Relaxed surfaces of RbVN2 (Pbca)

Miller indices refer to the conventional cell with roughly a = 5.7 Å, b = 11.4 Å, c = 16.2 Å. A slab's termination, or an adsorbate's site, needn't be the most stable one. Unless it was free, the lattice is the bulk crystal's, which may come from another functional.

A (011) slab (64 N, 32 Rb and 32 V atoms), relaxed in r2SCAN+rVV10 with the first 68 atoms held:
128
Lattice="5.7235 0 0 0 19.9086 0 0 0 34.7544" pbc="T T F"
N 4.462 3.976 12.647
N 1.19 18.928 12.649
N 1.262 9.374 12.708
N 4.534 14.331 12.706
Rb 4.463 0.856 13.237
Rb 1.429 5.838 13.227
Rb 4.122 10.847 13.288
Rb 1.429 15.835 13.287
V 4.294 4.17 14.418
V 1.557 19.091 14.391
V 1.305 9.205 14.489
V 4.294 14.161 14.47
N 3.152 18.349 14.721
N 1.6 0.919 14.819
N 4.534 5.891 14.839
N 2.661 13.509 14.796
N 2.661 3.648 14.926
N 2.571 8.037 14.974
N 5.433 8.65 15.081
N 5.523 13.04 15.129
N 1.672 10.797 15.216
N 4.462 15.769 15.236
N 5.523 3.178 15.259
N 0.291 18.248 15.335
V 1.432 2.527 15.585
V 4.167 7.482 15.566
V 1.432 12.518 15.637
V 4.419 17.506 15.664
Rb 4.291 0.853 16.768
Rb 1.261 5.841 16.767
Rb 4.291 10.85 16.828
Rb 1.601 15.832 16.818
N 1.672 2.357 17.349
N 4.124 7.314 17.347
N 1.6 12.712 17.408
N 4.051 17.668 17.406
Rb 4.122 4.194 17.937
Rb 1.433 9.176 17.926
Rb 4.463 14.184 17.988
Rb 1.433 19.173 17.987
V 1.305 2.519 19.091
V 4.291 7.508 19.118
V 1.557 12.543 19.188
V 4.291 17.498 19.169
N 5.433 1.778 19.42
N 1.262 4.256 19.518
N 4.051 9.228 19.538
N 0.201 16.847 19.495
N 0.201 6.985 19.625
N 0.291 11.375 19.673
N 3.152 11.988 19.78
N 3.063 16.378 19.828
N 1.19 14.134 19.915
N 4.124 19.107 19.936
N 2.571 1.677 20.034
N 3.063 6.516 19.959
V 1.43 5.865 20.285
V 4.419 10.82 20.265
V 1.43 15.855 20.336
V 4.167 0.935 20.363
Rb 4.294 4.19 21.467
Rb 1.601 9.179 21.466
Rb 4.294 14.187 21.527
Rb 1.261 19.169 21.517
N 1.19 5.695 22.048
N 4.462 10.651 22.046
N 4.534 1.097 22.105
N 1.262 16.049 22.107
N 1.571 15.805 8.063
N 1.591 5.952 8.164
Rb 4.301 16.806 8.191
Rb 4.37 6.973 8.364
Rb 1.306 3.048 8.513
Rb 1.36 12.972 8.595
V 1.374 16.017 9.674
V 1.452 6.039 9.791
V 4.304 0.961 9.902
V 4.295 10.944 9.933
N 3.874 2.632 9.954
N 0.994 17.822 10.02
N 5.65 14.965 10.163
N 0.051 4.929 10.283
N 1.033 7.784 10.342
N 0.24 10.622 10.259
N 3.848 12.579 10.273
N 0.192 0.689 10.458
N 3.171 9.747 10.504
N 3.107 19.783 10.549
N 2.996 5.403 10.596
N 2.867 15.373 10.575
V 4.284 4.254 10.858
V 1.417 9.342 10.932
V 4.221 14.324 10.916
V 1.375 19.241 10.902
Rb 1.548 2.677 12.131
Rb 4.333 7.534 12.113
Rb 4.305 17.492 12.06
Rb 1.325 12.663 12.161
Rb 4.398 7.362 22.593
Rb 1.39 12.492 22.642
Rb 4.175 17.348 22.623
Rb 1.419 2.533 22.695
V 1.502 5.701 23.839
V 4.306 10.684 23.822
V 4.348 0.784 23.853
V 1.44 15.772 23.897
N 2.617 0.242 24.205
N 2.857 4.652 24.18
N 2.727 14.623 24.158
N 2.553 10.279 24.25
N 5.531 19.336 24.296
N 4.69 12.241 24.413
N 1.875 7.447 24.482
N 5.484 9.403 24.495
N 5.673 15.097 24.472
N 0.074 5.06 24.591
N 4.729 2.204 24.734
V 1.429 9.082 24.821
N 1.85 17.393 24.8
V 1.42 19.064 24.853
V 4.271 13.986 24.963
V 4.35 4.009 25.081
Rb 4.363 7.053 26.16
Rb 4.417 16.978 26.241
Rb 1.353 13.052 26.39
Rb 1.422 3.219 26.563
N 4.133 14.073 26.59
N 4.152 4.22 26.691

A (102) slab (96 N, 48 Rb and 48 V atoms), relaxed in r2SCAN+rVV10 with the first 76 atoms held:
192
Lattice="11.5279 0 0 0 19.8619 0 0 0 29.9351" pbc="T T F"
Rb 8.677 8.202 12.181
Rb 8.615 18.133 12.181
N 3.103 2.031 12.518
N 2.661 11.962 12.518
N 11.448 6.299 12.627
N 5.684 7.001 12.63
N 5.844 16.23 12.627
N 0.08 16.932 12.63
N 8.425 1.338 12.74
N 8.867 11.269 12.74
Rb 2.913 5.098 13.077
Rb 2.851 15.029 13.077
Rb 5.727 0.041 13.223
Rb 11.491 0.043 13.22
Rb 0.037 9.972 13.223
Rb 5.801 9.974 13.22
Rb 8.677 4.901 13.355
Rb 8.615 14.832 13.355
V 2.942 1.761 14.28
V 2.822 11.692 14.28
V 0.031 6.649 14.378
V 5.795 6.648 14.38
V 5.733 16.58 14.378
V 11.497 16.579 14.38
V 8.706 1.616 14.486
V 8.586 11.547 14.486
N 2.661 0.024 14.604
N 5.684 4.881 14.638
N 3.103 9.955 14.604
N 0.08 14.812 14.638
N 10.22 2.544 14.691
N 1.588 7.455 14.741
N 7.072 12.475 14.691
N 4.176 17.386 14.741
N 10.22 7.735 14.85
N 7.072 17.666 14.85
N 1.588 2.741 14.918
N 4.176 12.672 14.918
N 7.352 7.26 15.017
N 9.94 17.191 15.017
N 4.456 2.266 15.085
N 1.308 12.197 15.085
N 7.352 2.546 15.194
N 4.456 7.457 15.244
N 9.94 12.477 15.194
N 1.308 17.388 15.244
N 8.867 0.046 15.331
N 11.448 5.12 15.298
N 8.425 9.977 15.331
N 5.844 15.051 15.298
V 2.942 8.385 15.449
V 2.822 18.316 15.449
V 0.031 3.353 15.555
V 5.795 3.352 15.557
V 5.733 13.284 15.555
V 11.497 13.283 15.557
V 8.706 8.24 15.655
V 8.586 18.171 15.655
Rb 2.913 5.1 16.58
Rb 2.851 15.031 16.58
Rb 0.037 0.027 16.715
Rb 5.801 0.029 16.712
Rb 5.727 9.958 16.715
Rb 11.491 9.96 16.712
Rb 8.677 4.903 16.858
Rb 8.615 14.834 16.858
N 2.661 8.663 17.195
N 3.103 18.594 17.195
N 11.448 3 17.305
N 5.684 3.702 17.308
N 5.844 12.931 17.305
N 0.08 13.633 17.308
N 8.867 7.97 17.418
N 8.425 17.901 17.418
Rb 2.913 1.799 17.754
Rb 2.851 11.73 17.754
N 11.506 0.254 8.097
N 11.431 9.732 8.096
Rb 10.923 3.189 8.247
N 8.421 4.808 8.192
N 8.725 14.686 8.212
Rb 9.182 17.815 8.242
Rb 9.122 7.88 8.313
Rb 11.087 12.997 8.289
Rb 2.539 8.685 8.464
Rb 2.473 18.708 8.501
Rb 6.035 3.336 8.64
Rb 6.139 13.451 8.597
V 11.412 0.188 9.73
V 11.368 9.946 9.717
V 2.829 15.057 9.705
V 8.583 5.028 9.803
V 2.913 5.103 9.767
V 5.626 10.052 9.807
V 8.684 14.924 9.832
V 5.66 19.814 9.813
N 4.335 1.087 9.945
N 2.255 13.453 10.04
N 2.409 3.477 10.078
N 10.316 5.617 10.09
N 5.214 8.401 10.122
N 10.006 11.115 10.115
N 4.331 11.194 10.102
N 7.187 0.644 10.161
N 1.756 6.274 10.242
N 4.492 15.347 10.159
N 7.286 16.161 10.169
N 1.75 16.29 10.214
N 11.133 18.284 10.197
N 4.537 5.444 10.329
N 1.473 10.681 10.291
N 10.087 1.282 10.358
N 7.313 6.313 10.376
N 7.126 10.572 10.443
N 10.313 15.572 10.391
N 1.51 0.748 10.512
N 11.161 8.312 10.568
N 5.333 18.289 10.569
N 8.261 3.415 10.684
V 2.687 11.799 10.732
N 8.311 13.328 10.721
V 2.83 1.814 10.762
V 11.515 6.631 10.848
V 0.012 16.736 10.834
V 5.73 6.765 10.854
V 5.765 16.514 10.866
V 8.526 1.702 10.965
V 8.598 11.61 10.981
Rb 11.488 3.349 11.966
Rb 2.817 8.455 11.984
Rb 11.4 13.3 11.993
Rb 2.821 18.368 12.049
Rb 5.751 3.35 12.144
Rb 5.657 13.211 12.101
Rb 11.515 6.651 17.791
Rb 11.421 16.652 17.834
Rb 8.585 11.495 17.887
Rb 5.636 16.563 17.942
Rb 8.581 1.546 17.951
Rb 5.724 6.652 17.969
V 2.762 8.299 18.971
V 2.834 18.253 18.955
V 11.494 3.236 19.082
V 5.751 3.37 19.087
V 5.776 13.127 19.101
V 0.001 13.349 19.069
V 8.594 8.187 19.173
N 2.547 16.535 19.214
V 8.451 18.064 19.203
N 2.497 6.586 19.251
N 5.397 1.689 19.367
N 7.274 9.253 19.423
N 11.097 11.574 19.366
N 4.549 14.291 19.544
N 1.362 19.291 19.493
N 1.549 3.688 19.559
N 10.301 4.557 19.606
N 4.323 8.719 19.577
N 7.237 19.182 19.645
N 7.52 3.727 19.693
N 5.369 11.579 19.738
N 7.514 13.573 19.721
N 10.978 1.6 19.813
N 4.552 4.384 19.845
N 1.423 9.357 19.774
N 1.522 13.702 19.766
N 10.256 14.516 19.776
N 4.242 18.748 19.82
N 10.095 18.669 19.833
N 8.173 6.524 19.857
N 8.019 16.41 19.895
N 10.099 8.914 19.99
V 2.819 4.973 20.132
V 11.424 10.049 20.122
V 2.92 14.939 20.103
V 11.39 19.811 20.128
V 5.604 0.055 20.218
V 8.677 4.898 20.168
V 5.648 9.813 20.205
V 8.593 14.806 20.23
Rb 0.271 6.665 21.295
Rb 0.375 16.411 21.338
Rb 8.237 11.155 21.434
Rb 8.303 1.316 21.471
Rb 3.359 2.122 21.622
Rb 5.323 16.866 21.646
N 2.657 5.193 21.743
Rb 5.159 6.812 21.688
Rb 3.418 12.048 21.694
N 2.961 15.177 21.723
N 5.667 0.269 21.839
N 5.742 9.747 21.838

A (113) slab (96 N, 48 Rb and 48 V atoms), relaxed in r2SCAN+rVV10 with the first 70 atoms held:
192
Lattice="12.8706 0 0 -5.2348 22.3604 0 0 0 26.8543" pbc="T T F"
N 11.186 5.409 11.398
Rb 5.787 4.167 11.452
N 8.35 16.931 11.462
N 9.464 11.104 11.735
Rb 1.993 12.346 11.681
N 7.065 21.942 11.671
Rb 3.288 6.639 11.82
Rb 0.604 17.841 11.796
Rb 4.515 0.937 11.923
N 1.363 1.724 12.142
N 0.363 7.328 12.229
V 0.675 9.089 12.163
N -1.112 12.856 12.194
V 2.009 3.388 12.271
V -0.665 14.587 12.25
N 7.619 1.477 12.404
V -1.948 20.077 12.365
N -0.845 9.962 12.516
N 5.145 12.608 12.455
N -2.133 15.589 12.454
N 4.181 18.826 12.53
N 6.54 6.97 12.607
V 0.736 0.162 12.745
V -0.491 5.817 12.667
V -1.938 11.361 12.725
N 0.702 4.491 12.792
V -3.327 16.878 12.792
N -3.18 21.313 12.76
N -2.513 18.468 12.908
Rb 11.102 2.614 13.091
Rb 9.657 8.114 13.172
Rb 7.105 19.271 13.196
N -0.428 20.477 13.218
Rb 8.276 13.603 13.292
N 1.907 9.549 13.376
N 3.328 3.438 13.479
N 0.428 14.871 13.636
Rb 4.594 21.744 13.562
Rb 8.449 4.874 13.682
Rb 5.765 16.076 13.659
Rb 7.004 10.374 13.763
N 2.513 16.88 13.947
V 7.172 1.626 14.13
N 4.533 8.496 14.063
V 4.499 12.826 14.109
N 3.18 14.035 14.094
V 3.327 18.469 14.062
N -1.305 6.018 14.248
V 5.725 7.171 14.187
N 6.08 3.025 14.339
N 8.689 16.522 14.324
N 0.09 0.379 14.399
N 2.133 19.758 14.401
N -2.384 11.51 14.45
V 1.948 15.27 14.489
N 4.871 5.66 14.626
V 3.226 9.6 14.584
V 0.665 20.761 14.604
N 6.347 0.131 14.66
V 4.56 3.898 14.691
N 3.872 11.263 14.712
Rb 0.72 12.05 14.931
Rb 1.947 6.349 15.035
N 8.641 1.883 15.119
Rb -0.604 17.506 15.059
Rb 3.242 0.641 15.173
N 5.805 13.405 15.183
Rb -0.553 8.82 15.402
N 4.52 18.416 15.393
N 6.919 7.578 15.456
Rb 6.243 9.89 8.145
Rb 4.825 15.825 8.099
N 1.824 3.229 8.243
Rb 3.461 21.372 8.217
Rb 7.341 4.523 8.277
N -0.816 14.48 8.266
N 4.213 5.027 8.38
N 1.748 16.106 8.391
V 3.114 12.401 8.544
V 5.658 1.033 8.64
V 4.339 6.695 8.619
N 3.289 10.599 8.596
V 1.688 17.787 8.63
N 10.293 5.155 8.748
Rb 11.625 2.575 8.775
N 1.542 12.972 8.819
N 7.674 16.296 8.806
N 0.089 18.589 8.812
N 0.284 21.61 8.846
N 6.611 22.11 8.844
N 2.825 7.66 8.891
N 9.095 10.639 8.944
Rb 8.885 13.652 8.901
N 4.274 1.923 9.039
V 3.206 3.528 9.04
V 2.166 9.293 8.997
V 0.613 14.664 9.009
V -0.691 20.147 9.079
N 7.088 1.586 9.413
Rb 0.508 5.642 9.369
Rb 7.874 19.309 9.433
Rb 1.701 0.467 9.462
Rb -1.05 11.685 9.466
Rb -2.202 16.695 9.511
Rb 10.472 8.169 9.634
N 4.247 13.138 9.594
N 5.636 7.141 9.662
N 2.878 18.396 9.722
N 5.171 20.129 10.192
V 9.78 5.055 10.317
N 6.851 11.791 10.272
V 5.875 21.841 10.301
V 8.318 10.659 10.412
V 7.088 16.265 10.36
N 9.668 0.633 10.524
N 8.38 6.265 10.534
N 1.343 9.558 10.458
N 5.581 17.346 10.46
N -1.605 20.132 10.507
N 9.053 3.386 10.685
V 4.472 18.657 10.746
V 8.392 1.792 10.787
N 2.76 3.92 10.754
N 7.643 8.97 10.792
V 5.736 13.022 10.792
N 6.554 14.547 10.807
N 0.259 14.988 10.774
V 7.074 7.337 10.912
Rb 3.257 15.503 11.27
Rb 4.63 9.827 11.382
Rb 2.022 20.996 11.438
Rb -2.022 14.352 15.417
Rb 0.605 3.16 15.472
Rb -3.257 19.845 15.584
V 11.032 5.65 15.942
N 6.316 20.8 16.047
N 10.463 4.017 16.063
N 2.475 9.067 16.1
V 9.714 11.195 16.067
V 8.399 16.691 16.108
N -0.259 20.36 16.08
V 7.134 22.326 16.062
N 9.053 9.602 16.17
N 9.725 6.722 16.32
N 8.438 12.354 16.33
N 1.605 15.216 16.347
V 9.787 2.328 16.443
N 3.891 3.429 16.396
N 7.29 18.001 16.395
V 8.326 7.932 16.537
V 5.783 19.083 16.494
N 11.255 1.196 16.582
V 6.996 13.506 16.554
N 7.7 15.218 16.662
N -2.878 16.951 17.132
Rb 7.633 4.818 17.22
N -0.401 5.846 17.192
Rb 2.202 18.652 17.343
N -4.247 22.21 17.26
Rb 6.285 1.302 17.389
N -1.853 11.401 17.442
Rb 3.534 12.521 17.392
Rb 4.997 16.038 17.421
Rb 4.727 7.345 17.486
V 2.029 9.46 17.814
N 0.96 11.064 17.815
V 0.691 15.201 17.775
V -0.613 20.683 17.845
N 9.01 2.348 17.91
V 3.069 3.694 17.857
N 3.693 0.015 18.035
N 2.41 5.327 17.963
N 6.26 13.237 18.01
N -0.284 13.737 18.008
N -0.089 16.758 18.042
N 5.197 19.051 18.048
Rb 3.986 21.696 17.954
N 7.812 7.832 18.106
Rb 6.48 10.412 18.079
V 0.896 6.292 18.235
V -0.423 11.954 18.214
V -1.688 17.561 18.224
V 2.121 0.586 18.31
N 1.946 2.388 18.258
N 1.022 7.96 18.474
N -1.748 19.241 18.463
Rb 10.764 8.465 18.577
N 3.411 9.758 18.611
Rb 9.409 13.976 18.637
N 0.816 20.867 18.589
Rb 11.862 3.097 18.709
Rb 8.045 19.523 18.756

A (101) slab (64 N, 32 Rb and 32 V atoms), relaxed in r2SCAN+rVV10 with the first 50 atoms held:
128
Lattice="11.5279 0 0 0 17.211 0 0 0 27.0464" pbc="T T F"
N 7.072 3.572 11.317
N 9.94 3.16 11.607
V 2.822 4.36 11.718
N 1.308 3.411 11.772
Rb 0.037 12.936 11.843
Rb 5.801 12.937 11.84
N 0.08 0.767 11.889
V 8.586 4.276 11.955
N 5.684 9.916 12.08
N 11.448 9.239 12.268
V 2.822 14.879 12.392
N 5.844 1.176 12.459
Rb 0.037 6.218 12.508
Rb 5.801 6.219 12.505
V 8.586 14.795 12.63
N 7.072 15.744 12.575
N 4.176 15.995 12.74
Rb 2.913 8.205 13.027
N 1.308 15.583 13.03
N 9.94 15.883 13.059
N 3.103 13.295 13.176
V 5.733 16.757 13.187
V 11.497 16.756 13.189
N 3.103 5.102 13.322
Rb 8.677 8.092 13.348
Rb 2.851 1.505 13.699
N 8.425 4.496 13.724
V 0.031 10.052 13.857
V 5.795 10.051 13.859
N 8.425 13.514 13.87
Rb 8.615 1.392 14.02
N 1.588 10.926 13.987
N 10.22 11.226 14.016
N 7.352 10.814 14.306
V 2.942 12.014 14.416
Rb 5.727 3.379 14.541
Rb 11.491 3.38 14.538
N 4.456 11.065 14.471
N 5.684 8.421 14.587
V 8.706 11.93 14.654
N 0.08 0.358 14.779
N 5.844 16.893 14.967
V 2.942 5.321 15.091
N 11.448 8.83 15.158
Rb 5.727 13.871 15.207
Rb 11.491 13.872 15.204
V 8.706 5.238 15.329
N 10.22 6.186 15.274
N 1.588 6.438 15.439
N 4.456 6.026 15.729
Rb 8.603 9.677 8.039
N 8.457 6.256 8.509
V 5.919 12.113 8.499
V 0.115 12.05 8.583
N 7.481 12.733 8.641
Rb 8.613 3.184 8.736
N 10.592 13.358 8.733
N 8.649 15.483 8.741
N 1.799 12.562 8.833
N 4.675 13.264 9.067
V 2.995 13.813 9.131
Rb 11.486 5.226 9.192
Rb 5.738 5.264 9.218
N 5.803 10.569 9.258
V 8.85 13.955 9.254
N 11.479 2.195 9.412
Rb 11.469 16.175 9.498
N 5.892 1.691 9.585
N 11.228 10.757 9.654
Rb 5.915 15.97 9.688
V 2.927 7.324 9.777
V 8.702 7.054 9.93
N 10.299 8.056 9.863
Rb 2.817 1.121 9.969
N 1.621 8.406 10.092
N 4.472 7.978 10.241
N 7.33 8.297 10.325
N 2.668 5.771 10.445
V 11.499 9.103 10.486
V 5.849 9.16 10.478
N 2.653 14.717 10.528
Rb 8.617 0.441 10.783
Rb 2.971 10.902 10.928
V 5.734 2.389 11.092
V 11.476 2.384 11.079
N 8.826 13.979 11.065
N 4.139 3.332 11.248
N 8.877 5.881 11.277
Rb 8.656 10.996 11.342
Rb 2.872 15.813 15.705
N 2.651 3.716 15.769
N 7.389 6.266 15.799
V 0.052 7.213 15.967
V 5.794 7.209 15.955
N 2.702 12.83 15.981
Rb 8.557 15.906 16.118
Rb 2.91 9.157 16.264
N 8.875 12.091 16.518
V 5.679 0.438 16.568
V 0.029 0.495 16.561
N 8.86 3.827 16.602
N 4.198 1.301 16.721
N 7.056 1.619 16.805
N 9.907 1.191 16.954
V 2.826 2.543 17.117
Rb 8.711 8.477 17.077
N 1.229 1.542 17.183
V 8.601 2.274 17.269
Rb 5.613 10.838 17.358
N 0.3 16.052 17.392
N 5.636 7.907 17.461
Rb 0.059 10.633 17.548
N 0.049 7.403 17.634
Rb 5.789 4.334 17.828
V 2.678 12.854 17.792
N 5.725 16.239 17.788
Rb 0.042 4.372 17.854
V 8.533 12.996 17.916
N 6.853 13.545 17.979
N 9.729 14.246 18.213
Rb 2.914 6.413 18.311
N 2.879 11.326 18.305
N 0.936 13.45 18.313
N 4.047 14.075 18.405
N 3.071 3.342 18.537
V 5.609 14.696 18.548
V 11.413 14.759 18.463
Rb 2.925 17.132 19.007

A (101) slab (64 N, 32 Rb and 32 V atoms), relaxed in r2SCAN+rVV10 with the first 50 atoms held:
128
Lattice="11.5279 0 0 0 17.211 0 0 0 27.0464" pbc="T T F"
N 7.072 3.572 11.317
N 9.94 3.16 11.607
V 2.822 4.36 11.718
N 1.308 3.411 11.772
Rb 0.037 12.936 11.843
Rb 5.801 12.937 11.84
N 0.08 0.767 11.889
V 8.586 4.276 11.955
N 5.684 9.916 12.08
N 11.448 9.239 12.268
V 2.822 14.879 12.392
N 5.844 1.176 12.459
Rb 0.037 6.218 12.508
Rb 5.801 6.219 12.505
V 8.586 14.795 12.63
N 7.072 15.744 12.575
N 4.176 15.995 12.74
Rb 2.913 8.205 13.027
N 1.308 15.583 13.03
N 9.94 15.883 13.059
N 3.103 13.295 13.176
V 5.733 16.757 13.187
V 11.497 16.756 13.189
N 3.103 5.102 13.322
Rb 8.677 8.092 13.348
Rb 2.851 1.505 13.699
N 8.425 4.496 13.724
V 0.031 10.052 13.857
V 5.795 10.051 13.859
N 8.425 13.514 13.87
Rb 8.615 1.392 14.02
N 1.588 10.926 13.987
N 10.22 11.226 14.016
N 7.352 10.814 14.306
V 2.942 12.014 14.416
Rb 5.727 3.379 14.541
Rb 11.491 3.38 14.538
N 4.456 11.065 14.471
N 5.684 8.421 14.587
V 8.706 11.93 14.654
N 0.08 0.358 14.779
N 5.844 16.893 14.967
V 2.942 5.321 15.091
N 11.448 8.83 15.158
Rb 5.727 13.871 15.207
Rb 11.491 13.872 15.204
V 8.706 5.238 15.329
N 10.22 6.186 15.274
N 1.588 6.438 15.439
N 4.456 6.026 15.729
Rb 8.607 9.686 8.043
N 8.458 6.245 8.514
V 5.917 12.112 8.5
V 0.114 12.048 8.586
N 7.474 12.746 8.641
Rb 8.614 3.18 8.729
N 10.586 13.353 8.736
N 8.653 15.486 8.741
N 1.794 12.564 8.848
N 4.671 13.255 9.077
V 2.994 13.813 9.138
Rb 11.492 5.229 9.186
Rb 5.735 5.267 9.215
N 5.814 10.565 9.258
V 8.849 13.957 9.254
N 11.472 2.195 9.414
Rb 11.47 16.167 9.483
N 5.897 1.688 9.588
N 11.223 10.748 9.65
Rb 5.918 15.959 9.678
V 2.928 7.322 9.779
V 8.703 7.05 9.931
N 10.299 8.048 9.866
Rb 2.821 1.061 10.038
N 1.619 8.4 10.096
N 4.471 7.98 10.241
N 7.33 8.29 10.327
N 2.674 5.765 10.443
V 11.497 9.1 10.485
V 5.851 9.159 10.478
N 2.654 14.732 10.53
Rb 8.62 0.433 10.781
Rb 2.972 10.899 10.927
V 5.735 2.389 11.094
V 11.476 2.384 11.081
N 8.825 13.98 11.066
N 4.137 3.325 11.256
N 8.877 5.88 11.284
Rb 8.656 11 11.341
Rb 2.872 15.809 15.706
N 2.651 3.718 15.763
N 7.391 6.272 15.791
V 0.052 7.213 15.965
V 5.793 7.209 15.952
N 2.702 12.829 15.98
Rb 8.556 15.909 16.12
Rb 2.908 9.164 16.265
N 8.874 12.076 16.516
V 5.676 0.438 16.569
V 0.031 0.498 16.561
N 8.854 3.833 16.603
N 4.198 1.308 16.72
N 7.057 1.618 16.806
N 9.909 1.197 16.95
Rb 8.707 8.537 17.008
V 2.825 2.548 17.116
N 1.229 1.55 17.181
V 8.6 2.275 17.268
Rb 5.61 10.85 17.368
N 0.305 16.061 17.397
N 5.631 7.91 17.458
N 0.055 7.402 17.633
Rb 0.058 10.642 17.563
Rb 5.793 4.331 17.832
V 2.679 12.852 17.792
N 5.714 16.244 17.788
Rb 0.036 4.368 17.86
V 8.534 12.996 17.908
N 6.857 13.554 17.969
N 9.734 14.245 18.198
Rb 2.914 6.418 18.317
N 2.875 11.322 18.305
N 0.942 13.456 18.31
N 4.054 14.063 18.405
N 3.07 3.352 18.533
V 5.611 14.697 18.547
V 11.413 14.761 18.461
Rb 2.92 17.123 19.003

A (102) slab (96 N, 48 Rb and 48 V atoms), relaxed in r2SCAN+rVV10 with the first 72 atoms held:
192
Lattice="11.5279 0 0 0 19.8619 0 0 0 29.8" pbc="T T F"
Rb 2.851 1.766 12.495
Rb 2.913 11.697 12.495
Rb 0.037 6.624 12.63
Rb 5.801 6.626 12.627
Rb 5.727 16.555 12.63
Rb 11.491 16.557 12.627
Rb 8.615 1.57 12.774
Rb 8.677 11.501 12.774
N 3.103 5.329 13.11
N 2.661 15.26 13.11
N 0.08 0.368 13.223
N 11.448 9.598 13.22
N 5.684 10.299 13.223
N 5.844 19.529 13.22
N 8.425 4.637 13.333
N 8.867 14.568 13.333
Rb 2.913 8.396 13.669
Rb 2.851 18.327 13.669
Rb 5.727 3.34 13.816
Rb 11.491 3.342 13.813
Rb 0.037 13.271 13.816
Rb 5.801 13.273 13.813
Rb 8.677 8.2 13.948
Rb 8.615 18.131 13.948
V 2.942 5.06 14.872
V 2.822 14.991 14.872
V 5.733 0.017 14.971
V 11.497 0.016 14.973
V 0.031 9.948 14.971
V 5.795 9.947 14.973
V 8.706 4.915 15.078
V 8.586 14.846 15.078
N 2.661 3.322 15.197
N 5.684 8.18 15.23
N 3.103 13.253 15.197
N 0.08 18.111 15.23
N 4.176 0.823 15.333
N 10.22 5.843 15.283
N 1.588 10.754 15.333
N 7.072 15.774 15.283
N 7.072 1.103 15.443
N 10.22 11.034 15.443
N 1.588 6.04 15.511
N 4.176 15.971 15.511
N 9.94 0.628 15.61
N 7.352 10.559 15.61
N 4.456 5.564 15.678
N 1.308 15.495 15.678
N 1.308 0.825 15.837
N 7.352 5.845 15.787
N 4.456 10.756 15.837
N 9.94 15.776 15.787
N 8.867 3.345 15.924
N 11.448 8.418 15.89
N 8.425 13.276 15.924
N 5.844 18.349 15.89
V 2.822 1.753 16.042
V 2.942 11.684 16.042
V 0.031 6.652 16.148
V 5.795 6.65 16.15
V 5.733 16.583 16.148
V 11.497 16.581 16.15
V 8.586 1.607 16.248
V 8.706 11.538 16.248
Rb 2.913 8.398 17.173
Rb 2.851 18.329 17.173
Rb 0.037 3.326 17.307
Rb 5.801 3.327 17.305
Rb 5.727 13.257 17.307
Rb 11.491 13.258 17.305
Rb 8.677 8.202 17.451
Rb 8.615 18.133 17.451
Rb 5.345 0.159 8.126
Rb 0.419 10.09 8.126
Rb 8.601 4.984 8.248
Rb 5.861 9.711 8.156
Rb 8.691 14.915 8.248
Rb 11.43 19.642 8.156
N 11.29 3.568 8.545
N 3.062 8.757 8.482
N 6.002 13.499 8.545
N 2.702 18.688 8.482
N 5.868 3.029 8.579
N 8.334 7.963 8.65
N 11.424 12.96 8.579
N 8.958 17.894 8.65
Rb 2.641 2.349 8.817
Rb 3.123 12.28 8.817
Rb 5.317 6.335 8.966
Rb 0.447 16.266 8.966
Rb 0.265 6.508 9.063
Rb 5.499 16.438 9.063
Rb 8.509 1.558 9.366
Rb 8.783 11.488 9.366
V 3.005 8.445 10.121
V 2.759 18.376 10.121
V 5.724 3.312 10.22
V 11.365 3.298 10.186
V 0.04 13.243 10.22
V 5.927 13.229 10.186
V 8.751 8.19 10.251
V 8.541 18.121 10.251
N 10.369 9.081 10.441
N 6.923 19.012 10.441
N 0.048 1.506 10.507
N 2.742 6.639 10.49
N 5.716 11.437 10.507
N 3.022 16.57 10.49
N 4.094 4.08 10.625
N 1.67 14.011 10.625
N 7.01 4.501 10.753
N 10.282 14.432 10.753
N 9.779 3.824 10.917
N 4.622 8.828 10.885
N 1.661 9.442 10.878
N 7.513 13.755 10.917
N 1.142 18.759 10.885
N 4.103 19.373 10.878
N 1.245 4.237 10.984
N 4.518 14.168 10.984
N 8.944 6.591 11.139
N 7.466 9.229 11.101
N 8.348 16.522 11.139
N 9.826 19.16 11.101
N 5.937 1.739 11.152
N 11.354 11.67 11.152
V 2.783 5.063 11.275
V 2.981 14.994 11.275
V 5.71 0.01 11.403
V 11.409 0.007 11.418
V 0.054 9.941 11.403
V 5.883 9.937 11.418
V 8.544 4.913 11.514
V 8.748 14.844 11.514
N 3.109 2.093 17.858
N 2.655 12.024 17.858
N 11.501 6.303 17.991
N 5.63 6.925 17.997
N 5.791 16.233 17.991
N 0.134 16.856 17.997
N 8.458 1.251 18.053
N 8.834 11.182 18.053
Rb 2.925 5.117 18.246
Rb 2.838 15.047 18.246
Rb 5.747 0.025 18.786
Rb 11.485 0.036 18.778
Rb 0.017 9.956 18.786
Rb 5.807 9.967 18.778
Rb 8.644 4.955 18.853
Rb 8.648 14.886 18.853
V 2.922 1.794 19.542
V 2.842 11.725 19.542
V 8.642 1.588 19.71
V 0.03 6.598 19.687
V 5.751 6.708 19.702
V 8.65 11.519 19.71
V 5.734 16.529 19.687
V 0.013 16.639 19.702
N 2.789 0.006 19.762
N 2.975 9.937 19.762
N 10.137 2.581 19.911
N 7.155 12.512 19.911
N 1.45 2.655 20.148
N 5.612 4.953 20.112
N 1.593 7.424 20.104
N 10.159 7.652 20.127
N 4.314 12.586 20.148
N 0.152 14.884 20.112
N 4.171 17.355 20.104
N 7.133 17.583 20.127
N 7.197 2.568 20.164
N 7.355 7.365 20.214
N 10.095 12.499 20.164
N 9.937 17.296 20.214
N 4.357 2.436 20.439
N 1.407 12.367 20.439
N 4.386 7.573 20.541
N 1.378 17.504 20.541
N 11.488 5.02 20.591
V 2.902 8.445 20.628
N 8.524 9.92 20.564
N 5.804 14.951 20.591
V 2.862 18.376 20.628
N 8.768 19.851 20.564
V 11.473 3.295 20.728
V 5.819 13.226 20.728
V 5.79 3.348 20.759
V 11.502 13.279 20.759
V 8.703 8.238 20.854
V 8.589 18.169 20.854
Rb 2.86 5.055 21.65
Rb 2.904 14.986 21.65
